Relaxed point defects in Y6GaSi2 (Immm)

Each is one defect in a periodic cell, named by the atoms that it adds and removes. Nearby atoms may have rearranged, and its site needn't be the most stable one. Unless it was free, the lattice is the bulk crystal's, which may come from another functional.

One Y vacancy (Ga6Si12Y35), relaxed in r2SCAN:
53
Lattice="0 9.6394 0 0 0 -10.1472 -14.2421 -24.0984 15.2208" pbc="T T T"
Si 0 6.036 -10.145
Y 0 7.711 -7.724
Y -2.688 0.087 -6.872
Si 0 5.002 -6.219
Ga -4.682 -4.852 -5.054
Y -2.195 -3.059 -5.07
Si -4.701 -1.242 -5.086
Si -4.708 1.311 -5.085
Y -2.112 3.08 -5.149
Ga 0 9.502 -4.943
Si 0 4.837 -3.868
Y -2.788 0.003 -3.265
Y -4.711 -6.738 -2.568
Y -4.751 -2.924 -2.631
Y 0 1.841 -2.485
Y 0 7.652 -2.425
Y -7.555 -4.82 -1.776
Y -1.961 4.755 -1.782
Si -4.725 0.014 -1.155
Y -6.95 -11.354 0.023
Y -6.985 -7.947 -0.002
Ga -4.75 -4.746 0.008
Y -2.591 -1.806 0.014
Si 0 3.458 -0.027
Ga 0 9.517 -0.001
Y -2.39 1.64 0.105
Si -4.725 0.005 1.219
Y -7.587 -4.798 1.795
Y -1.907 4.708 1.82
Y -9.492 -7.743 2.442
Y -9.532 -11.558 2.506
Y -4.779 -6.713 2.576
Y -4.722 -2.925 2.643
Y -12.281 -19.344 3.292
Y -6.687 -9.64 3.297
Si -9.517 -14.445 3.919
Y -11.651 -16.266 5.088
Ga -9.492 -9.565 5.082
Y -7.292 -6.534 5.096
Y -7.257 -3.127 5.072
Y -11.852 -12.819 5.179
Si -9.517 -14.454 6.292
Y -12.335 -19.391 6.894
Y -6.656 -9.618 6.869
Y -9.463 -11.533 7.65
Y -9.52 -7.745 7.717
Y -11.554 -14.372 8.349
Si -9.541 -15.701 10.135
Si -9.534 -13.148 10.135
Y -12.131 -11.379 10.072
Y -12.047 -17.518 10.151
Ga -9.56 -9.672 10.167
Y -11.454 -14.456 11.955

One Ga vacancy (Ga5Si12Y36), relaxed in r2SCAN:
53
Lattice="0 9.6394 0 0 0 -10.1472 -14.2421 -24.0984 15.2208" pbc="T T T"
Y 0 1.864 -7.635
Y 0 7.776 -7.635
Y -2.802 0 -6.847
Si 0 4.82 -6.26
Y -2.223 -3.115 -5.074
Ga 0 0 -5.074
Y -2.223 3.115 -5.074
Si 0 4.82 -3.887
Y -2.802 0 -3.301
Y -4.727 -6.721 -2.591
Y -4.727 -2.919 -2.591
Y 0 1.864 -2.512
Y 0 7.776 -2.512
Y -7.546 -4.82 -1.796
Y -1.929 4.82 -1.766
Si -4.747 0 -1.185
Si -9.475 -15.746 0
Si -9.475 -13.172 0
Y -6.963 -11.358 0
Ga -9.478 -9.639 0
Y -6.963 -7.921 0
Ga -4.77 -4.82 0
Y -2.47 -1.653 0
Y -2.47 1.653 0
Si 0 3.373 0
Si 0 6.266 0
Si -4.747 0 1.185
Y -7.546 -4.82 1.796
Y -1.929 4.82 1.766
Y -9.515 -11.54 2.483
Y -9.515 -7.738 2.483
Y -4.727 -6.721 2.591
Y -4.727 -2.919 2.591
Y -12.313 -19.279 3.308
Y -6.696 -9.639 3.277
Si -9.495 -14.459 3.888
Y -11.773 -16.112 5.074
Y -11.773 -12.806 5.074
Ga -9.472 -9.639 5.074
Y -7.279 -6.539 5.074
Ga -4.764 -4.82 5.074
Y -7.279 -3.101 5.074
Si -4.767 -1.287 5.074
Si -4.767 1.287 5.074
Si -9.495 -14.459 6.259
Y -12.313 -19.279 6.84
Y -6.696 -9.639 6.87
Y -9.515 -11.54 7.664
Y -9.515 -7.738 7.664
Y -11.44 -14.459 8.374
Y -12.019 -17.575 10.147
Y -12.019 -11.344 10.147
Y -11.44 -14.459 11.92

One Si vacancy (Ga6Si11Y36), relaxed in r2SCAN:
53
Lattice="0 9.6394 0 0 0 -10.1472 -14.2421 -24.0984 15.2208" pbc="T T T"
Y 0 1.902 -7.839
Y 0 7.757 -7.519
Y -2.805 -0.007 -6.864
Si 0 4.829 -6.279
Y -2.261 -3.181 -5.074
Ga 0 0.229 -5.074
Si -4.741 1.291 -5.074
Y -2.129 3.039 -5.074
Si 0 4.829 -3.869
Y -2.805 -0.007 -3.283
Y -4.698 -6.716 -2.58
Y -4.744 -2.938 -2.63
Y 0 7.757 -2.628
Y 0 1.902 -2.308
Y -7.535 -4.821 -1.787
Y -1.907 4.857 -1.744
Si -4.778 -0.018 -1.188
Si -9.489 -15.73 0
Y -6.965 -11.381 0
Ga -9.485 -9.693 0
Y -6.962 -7.932 0
Ga -4.731 -4.738 0
Y -2.623 -1.754 0
Y -2.581 1.603 0
Si 0 6.449 0
Ga 0 9.58 0
Si -4.778 -0.018 1.188
Y -1.907 4.857 1.744
Y -7.535 -4.821 1.787
Y -9.498 -7.758 2.443
Y -9.544 -11.536 2.494
Y -4.698 -6.716 2.58
Y -4.744 -2.938 2.63
Y -12.335 -19.242 3.329
Y -6.707 -9.641 3.287
Si -9.464 -14.477 3.885
Y -11.619 -16.213 5.074
Y -11.661 -12.856 5.074
Ga -9.511 -9.557 5.074
Y -7.277 -6.561 5.074
Ga -4.757 -4.873 5.074
Y -7.28 -3.113 5.074
Si -4.753 -1.271 5.074
Si -9.464 -14.477 6.262
Y -12.335 -19.242 6.818
Y -6.707 -9.641 6.86
Y -9.544 -11.536 7.653
Y -9.498 -7.758 7.704
Y -11.437 -14.466 8.356
Y -11.981 -17.64 10.147
Si -9.501 -13.168 10.147
Y -12.113 -11.42 10.147
Y -11.437 -14.466 11.938
